Relaxed surfaces of Rb2CeMnO4 (P2/m)

Miller indices refer to the conventional cell with roughly a = 5.9 Å, b = 3.6 Å, c = 6.8 Å, beta = 107.0°. A slab's termination, or an adsorbate's site, needn't be the most stable one. Unless it was free, the lattice is the bulk crystal's, which may come from another functional.

A (111) slab with H added as an adsorbate (6 Ce, 1 H, 6 Mn, 24 O and 12 Rb atoms, net moment 1 μB), relaxed in r2SCAN+U with the first 16 atoms held:
49
Lattice="7.6313 0 0 -0.3133 13.5772 0 0 0 21.5152" pbc="T T F"
Rb 1.518 1.56 6.663
Rb 1.673 4.904 6.65
Rb 1.362 8.347 6.659
Rb 1.515 11.694 6.65
O 6.973 6.272 6.826
O 6.561 9.928 6.849
O 6.818 13.061 6.829
O 6.719 3.137 6.853
Ce 5.434 4.939 7.005
Ce 5.277 11.73 7.005
O 4.071 0.012 7.202
O 3.858 3.355 7.242
O 3.913 6.8 7.2
O 3.701 10.144 7.242
Mn 5.267 1.753 7.27
Mn 5.109 8.543 7.268
O 5.072 11.886 9.245
O 5.217 5.12 9.261
O 5.098 8.485 9.397
Ce 3.799 -0.001 9.51
O 5.188 1.702 9.451
Ce 3.659 6.8 9.463
Rb 7.455 6.81 9.499
Rb -0.199 10.216 9.478
Mn 3.612 10.188 9.49
Rb 7.297 13.576 9.522
Mn 3.628 3.403 9.569
Rb 7.492 3.363 9.629
O 2.155 5.168 9.583
O 2.095 11.851 9.598
O 2.229 1.657 9.765
O 2.088 8.473 9.764
Mn 2.073 5.229 11.724
Mn 2.079 11.729 11.737
O 3.399 3.65 11.779
O 3.566 6.917 11.758
O 3.525 10.169 11.789
O 3.229 13.457 11.836
Ce 1.997 8.582 12.008
Ce 2.004 1.687 12.098
O 0.223 0.505 12.179
O 0.676 6.919 12.185
Rb 5.815 8.633 12.221
O 0.636 10.308 12.159
Rb 5.599 5.224 12.315
Rb 5.62 1.87 12.397
O 0.425 3.759 12.439
Rb 5.805 11.989 12.418
H 0.444 4.131 13.328

A (111) slab with H added as an adsorbate (6 Ce, 1 H, 6 Mn, 24 O and 12 Rb atoms, net moment 1 μB), relaxed in r2SCAN+U with the first 16 atoms held:
49
Lattice="7.6313 0 0 -0.3133 13.5772 0 0 0 21.5152" pbc="T T F"
Rb 1.518 1.56 6.663
Rb 1.673 4.904 6.65
Rb 1.362 8.347 6.659
Rb 1.515 11.694 6.65
O 6.973 6.272 6.826
O 6.561 9.928 6.849
O 6.818 13.061 6.829
O 6.719 3.137 6.853
Ce 5.434 4.939 7.005
Ce 5.277 11.73 7.005
O 4.071 0.012 7.202
O 3.858 3.355 7.242
O 3.913 6.8 7.2
O 3.701 10.144 7.242
Mn 5.267 1.753 7.27
Mn 5.109 8.543 7.268
O 5.282 5.036 9.258
O 5.068 11.909 9.266
O 5.242 1.679 9.425
Rb 7.617 0.016 9.499
Rb -0.05 3.363 9.475
Mn 3.769 3.396 9.513
Rb -0.152 6.815 9.506
Ce 3.664 6.789 9.501
O 5.094 8.598 9.457
Mn 3.564 10.181 9.544
Rb 7.379 10.232 9.462
Ce 3.509 13.563 9.505
O 2.053 11.924 9.624
O 2.198 4.98 9.709
O 2.248 1.654 9.824
O 2.033 8.548 9.881
Mn 2.145 4.827 11.726
O 3.67 0.041 11.827
Mn 1.82 11.976 11.775
O 3.651 3.373 11.879
O 3.311 10.315 11.908
Ce 2.131 1.731 12.054
Ce 1.74 8.787 12.055
O 0.746 0.145 12.184
O 0.723 3.45 12.229
O 3.415 6.648 12.23
O 0.399 10.454 12.181
Rb 5.919 1.802 12.29
Rb 6.097 5.154 12.312
O 0.315 7.318 12.261
Rb 5.606 8.73 12.29
Rb 5.645 11.997 12.408
H 3.433 6.472 13.176

A (111) slab with H added as an adsorbate (6 Ce, 1 H, 6 Mn, 24 O and 12 Rb atoms, net moment 5 μB), relaxed in r2SCAN+U with the first 16 atoms held:
49
Lattice="7.6313 0 0 -0.3133 13.5772 0 0 0 21.5152" pbc="T T F"
Rb 1.518 1.56 6.663
Rb 1.673 4.904 6.65
Rb 1.362 8.347 6.659
Rb 1.515 11.694 6.65
O 6.973 6.272 6.826
O 6.561 9.928 6.849
O 6.818 13.061 6.829
O 6.719 3.137 6.853
Ce 5.434 4.939 7.005
Ce 5.277 11.73 7.005
O 4.071 0.012 7.202
O 3.858 3.355 7.242
O 3.913 6.8 7.2
O 3.701 10.144 7.242
Mn 5.267 1.753 7.27
Mn 5.109 8.543 7.268
O 5.093 11.881 9.246
Mn 3.671 3.384 9.333
O 5.183 5.051 9.261
O 5.253 1.746 9.422
O 5.063 8.459 9.437
Rb 0.031 0.053 9.533
Ce 3.644 6.778 9.534
Rb 7.418 6.835 9.473
Rb -0.229 10.235 9.477
Mn 3.55 10.23 9.518
Ce 3.847 0.004 9.558
Rb -0.054 3.398 9.589
O 2.061 11.907 9.623
O 2.217 5.105 9.656
O 2.361 1.803 9.84
O 2.071 8.465 9.759
Mn 1.853 11.913 11.748
O 3.461 13.514 11.743
Mn 1.783 5.366 11.827
O 3.411 6.795 11.828
O 3.381 10.269 11.768
Ce 1.904 8.69 11.996
O 0.49 7.025 12.137
O 0.518 10.304 12.128
Ce 2.165 1.716 12.191
O 0.841 3.66 12.238
O 0.529 13.482 12.2
Rb 5.692 8.561 12.292
Rb 5.715 11.869 12.373
Rb 6.059 1.634 12.481
Rb 5.902 5.08 12.557
O 3.996 3.051 13.295
H 3.467 3.68 13.796

A (111) slab with H added as an adsorbate (6 Ce, 1 H, 6 Mn, 24 O and 12 Rb atoms, net moment 1 μB), relaxed in r2SCAN+U with the first 16 atoms held:
49
Lattice="7.6313 0 0 -0.3133 13.5772 0 0 0 21.5152" pbc="T T F"
Rb 1.518 1.56 6.663
Rb 1.673 4.904 6.65
Rb 1.362 8.347 6.659
Rb 1.515 11.694 6.65
O 6.973 6.272 6.826
O 6.561 9.928 6.849
O 6.818 13.061 6.829
O 6.719 3.137 6.853
Ce 5.434 4.939 7.005
Ce 5.277 11.73 7.005
O 4.071 0.012 7.202
O 3.858 3.355 7.242
O 3.913 6.8 7.2
O 3.701 10.144 7.242
Mn 5.267 1.753 7.27
Mn 5.109 8.543 7.268
O 5.231 5.109 9.245
O 5.06 11.897 9.259
O 5.218 1.673 9.45
O 5.095 8.482 9.405
Ce 3.773 0.011 9.504
Rb -0.069 3.415 9.473
Ce 3.668 6.779 9.499
Rb 7.463 6.803 9.484
Rb -0.222 10.199 9.497
Mn 3.598 10.162 9.468
Mn 3.715 3.431 9.553
O 2.199 5.157 9.578
O 2.071 11.851 9.573
Rb 7.277 13.573 9.603
O 2.212 1.674 9.758
O 2.086 8.467 9.772
Mn 1.998 5.145 11.742
Mn 2.103 11.7 11.691
O 3.592 3.607 11.762
O 3.509 6.879 11.79
O 3.515 10.154 11.765
O 3.184 13.458 11.81
Ce 1.967 8.564 12.011
Ce 2.077 1.952 12.064
O 0.598 3.639 12.12
O 0.578 7.004 12.163
O 0.635 10.367 12.168
Rb 5.777 1.927 12.315
Rb 5.784 8.602 12.254
Rb 5.852 5.215 12.386
Rb 5.511 11.921 12.408
O 0.237 0.286 12.593
H 0.373 13.085 12.943

A (111) slab with H added as an adsorbate (6 Ce, 1 H, 6 Mn, 24 O and 12 Rb atoms, net moment 1 μB), relaxed in r2SCAN+U with the first 16 atoms held:
49
Lattice="7.6313 0 0 -0.3133 13.5772 0 0 0 21.5152" pbc="T T F"
Rb 1.518 1.56 6.663
Rb 1.673 4.904 6.65
Rb 1.362 8.347 6.659
Rb 1.515 11.694 6.65
O 6.973 6.272 6.826
O 6.561 9.928 6.849
O 6.818 13.061 6.829
O 6.719 3.137 6.853
Ce 5.434 4.939 7.005
Ce 5.277 11.73 7.005
O 4.071 0.012 7.202
O 3.858 3.355 7.242
O 3.913 6.8 7.2
O 3.701 10.144 7.242
Mn 5.267 1.753 7.27
Mn 5.109 8.543 7.268
Mn 3.675 3.384 9.328
O 5.181 5.049 9.262
O 5.095 11.882 9.251
O 5.261 1.75 9.408
O 5.052 8.461 9.44
Rb 0.03 0.06 9.536
Ce 3.639 6.773 9.53
Rb 7.409 6.833 9.473
Rb -0.232 10.226 9.478
Mn 3.546 10.223 9.536
Ce 3.862 0.012 9.563
Rb -0.055 3.399 9.582
O 2.212 5.099 9.641
O 2.065 11.915 9.622
O 2.369 1.808 9.848
O 2.064 8.449 9.77
O 3.53 13.575 11.748
Mn 1.784 5.336 11.815
O 3.403 6.763 11.827
O 3.359 10.239 11.805
Mn 1.819 11.912 11.78
Ce 1.886 8.632 12.013
O 0.48 6.971 12.139
Ce 2.186 1.738 12.199
O 0.835 3.641 12.231
O 0.452 10.179 12.151
O 0.522 13.507 12.224
Rb 5.682 8.528 12.316
Rb 5.694 11.852 12.39
Rb 6.086 1.639 12.527
Rb 5.885 5.066 12.521
O 3.998 3.061 13.334
H 3.498 3.682 13.874

A (111) slab (6 Ce, 6 Mn, 24 O and 12 Rb atoms), relaxed in r2SCAN+U with the first 16 atoms held:
48
Lattice="7.6313 0 0 -0.3133 13.5772 0 0 0 21.5152" pbc="T T F"
Rb 1.518 1.56 6.663
Rb 1.673 4.904 6.65
Rb 1.362 8.347 6.659
Rb 1.515 11.694 6.65
O 6.973 6.272 6.826
O 6.561 9.928 6.849
O 6.818 13.061 6.829
O 6.719 3.137 6.853
Ce 5.434 4.939 7.005
Ce 5.277 11.73 7.005
O 4.071 0.012 7.202
O 3.858 3.355 7.242
O 3.913 6.8 7.2
O 3.701 10.144 7.242
Mn 5.267 1.753 7.27
Mn 5.109 8.543 7.268
O 5.226 5.108 9.255
O 5.071 11.897 9.256
O 5.228 1.689 9.427
O 5.073 8.477 9.424
Ce 3.807 0.005 9.508
Rb 7.621 0.003 9.507
Mn 3.733 3.401 9.509
Rb 7.549 3.397 9.507
Ce 3.651 6.793 9.505
Rb 7.465 6.793 9.504
Mn 3.577 10.189 9.506
Rb 7.393 10.186 9.503
O 2.231 5.112 9.586
O 2.076 11.898 9.588
O 2.226 1.684 9.756
O 2.072 8.474 9.755
Mn 2.191 5.045 11.743
Mn 2.038 11.829 11.744
O 3.543 0.001 11.814
O 3.595 3.444 11.766
O 3.39 6.791 11.811
O 3.443 10.23 11.767
Ce 2.021 1.858 12.007
Ce 1.871 8.644 12.006
O 0.482 0.526 12.19
O 0.735 3.661 12.163
O 0.335 7.306 12.188
O 0.581 10.448 12.161
Rb 5.783 1.9 12.362
Rb 5.954 5.245 12.361
Rb 5.636 8.688 12.354
Rb 5.797 12.034 12.36
